Relaxed structures: R-3m Ge4As2Te7(0001) on I41/a BaWO4(112)

4 cells of Ge4As2Te7(0001) on 1 of BaWO4(112), with [10-10] along [11-1]; the film is strained by +3.5% and −4.2% in the plane and +1.0% along its normal. The learned potential PET-MAD placed the film on the substrate, for up to three pairs of terminations. DFT then relaxed up to 6 Å on each side of the interface, with the rest of the substrate held and the rest of the film rigid, and the same atoms of each slab alone.

The interface (8 As, 12 Ba, 16 Ge, 48 O, 28 Te and 12 W atoms), relaxed in r2SCAN+rVV10:
124
Lattice="7.4277 0 0 0 7.9324 0 0 0 56" pbc="T T F"
O 0.768 6.299 6.706
O 4.788 6.53 7.501
O 2.677 0.56 7.727
O 5.346 1.484 8.043
W 4.262 0.067 8.33
Ba 0.523 1.808 8.445
Ba 4.354 4.049 8.377
O 6.94 4.368 8.412
W 0.541 5.858 8.353
O 2.139 5.38 9.028
O 7.337 7.299 9.244
O 2.757 2.469 9.984
O 4.187 7.617 10.086
O 6.998 2.504 10.848
O 4.807 4.383 11.019
O 0.027 5.342 11.521
W 2.684 2.002 11.704
W 6.388 3.934 11.72
Ba 2.673 5.97 11.68
Ba 6.376 7.89 11.718
O 1.617 0.581 11.852
O 4.275 1.574 12.389
O 2.043 3.406 12.6
O 4.874 6.358 13.337
O 6.298 3.557 13.457
O 1.701 6.51 14.194
O 6.897 0.409 14.405
O 2.138 1.423 14.886
W 1.074 0 15.074
Ba 4.788 1.983 15.074
Ba 1.074 3.966 15.074
W 4.788 5.949 15.074
O 3.724 4.526 15.262
O 6.393 5.54 15.743
O 4.161 7.372 15.954
O 6.992 2.392 16.69
O 0.989 7.523 16.811
O 3.819 2.543 17.547
O 1.587 4.375 17.758
O 4.256 5.389 18.239
Ba 3.192 0 18.427
W 6.906 1.983 18.427
W 3.192 3.966 18.427
Ba 6.906 5.949 18.427
O 5.842 0.56 18.615
O 1.083 1.574 19.096
O 6.279 3.406 19.307
O 1.682 6.358 20.044
O 3.106 3.557 20.164
O 5.937 6.51 20.901
O 3.684 0.344 21.122
O 6.338 1.407 21.59
Ba 1.588 1.989 21.736
Ba 5.31 3.969 21.786
W 1.595 5.977 21.786
W 5.294 7.91 21.798
O 0.534 4.558 21.983
O 3.189 5.559 22.478
O 0.95 7.407 22.637
O 3.823 2.309 23.295
O 5.243 7.479 23.535
O 0.625 2.531 24.177
O 5.864 4.486 24.497
O 1.101 5.479 24.851
W 3.738 1.918 25.041
W 0.078 4.012 25.042
Ba 0.033 0.104 25.094
Ba 3.669 5.872 25.156
O 2.696 0.471 25.301
O 5.346 1.585 25.7
O 3.077 3.338 25.866
O 0.015 3.665 26.75
Te 5.233 7.571 28.429
Te 1.372 1.641 28.502
Te 4.997 3.63 28.534
Te 1.47 5.64 28.465
As 2.559 3.642 30.004
As 2.336 7.609 30.043
As 6.214 1.694 30.099
As 6.052 5.612 30.064
Te 4.045 1.646 31.948
Te 4 5.609 31.927
Te 0.284 7.585 31.915
Te 0.291 3.612 31.958
Ge 1.441 1.641 33.634
Ge 5.155 3.624 33.634
Ge 1.441 5.607 33.634
Ge 5.155 7.59 33.634
Te 6.612 1.641 35.476
Te 2.898 3.624 35.476
Te 6.612 5.607 35.476
Te 2.898 7.59 35.476
Ge 3.926 1.645 37.178
Ge 0.212 3.628 37.178
Ge 3.926 5.611 37.178
Ge 0.212 7.594 37.178
Te 1.664 1.645 38.975
Te 5.378 3.628 38.975
Te 1.664 5.611 38.975
Te 5.378 7.594 38.975
Ge 6.389 1.649 40.73
Ge 2.675 3.632 40.73
Ge 6.389 5.615 40.73
Ge 2.675 7.598 40.73
Te 4.154 1.649 42.475
Te 0.44 3.632 42.475
Te 4.154 5.615 42.475
Te 0.44 7.599 42.475
Ge 1.427 1.651 44.277
Ge 5.141 3.634 44.277
Ge 1.427 5.617 44.277
Ge 5.141 7.6 44.277
Te 6.669 1.648 45.973
Te 2.955 3.631 45.973
Te 6.669 5.614 45.973
Te 2.955 7.597 45.973
As 4.053 1.646 47.811
As 0.339 3.629 47.811
As 4.053 5.612 47.811
As 0.339 7.595 47.811
Te 1.815 1.646 49.353
Te 5.528 3.629 49.353
Te 1.815 5.612 49.353
Te 5.528 7.595 49.353

The strained slab of R-3m Ge4As2Te7(0001) alone (8 As, 16 Ge and 28 Te atoms), relaxed in r2SCAN+rVV10:
52
Lattice="7.4277 0 0 0 7.9324 0 0 0 34.56" pbc="T T F"
Te 1.371 1.64 6.833
Te 5.084 3.623 6.833
Te 1.371 5.606 6.833
Te 5.084 7.589 6.833
As 6.088 1.641 8.403
As 2.374 3.624 8.403
As 6.088 5.607 8.403
As 2.374 7.59 8.403
Te 3.996 1.639 10.287
Te 0.282 3.622 10.287
Te 3.996 5.606 10.287
Te 0.282 7.589 10.287
Ge 1.424 1.639 11.983
Ge 5.138 3.622 11.983
Ge 1.424 5.605 11.983
Ge 5.138 7.588 11.983
Te 6.595 1.638 13.824
Te 2.881 3.621 13.824
Te 6.595 5.605 13.824
Te 2.881 7.588 13.824
Ge 3.909 1.642 15.526
Ge 0.196 3.625 15.526
Ge 3.909 5.609 15.526
Ge 0.196 7.592 15.526
Te 1.647 1.642 17.323
Te 5.361 3.625 17.323
Te 1.647 5.608 17.323
Te 5.361 7.591 17.323
Ge 6.372 1.646 19.078
Ge 2.659 3.629 19.078
Ge 6.372 5.612 19.078
Ge 2.659 7.595 19.078
Te 4.138 1.647 20.823
Te 0.424 3.63 20.823
Te 4.138 5.613 20.823
Te 0.424 7.596 20.823
Ge 1.41 1.648 22.625
Ge 5.124 3.631 22.625
Ge 1.41 5.614 22.625
Ge 5.124 7.597 22.625
Te 6.652 1.645 24.321
Te 2.938 3.629 24.321
Te 6.652 5.612 24.321
Te 2.938 7.595 24.321
As 4.036 1.644 26.16
As 0.322 3.627 26.16
As 4.036 5.61 26.16
As 0.322 7.593 26.16
Te 1.798 1.643 27.702
Te 5.512 3.626 27.702
Te 1.798 5.609 27.702
Te 5.512 7.593 27.702
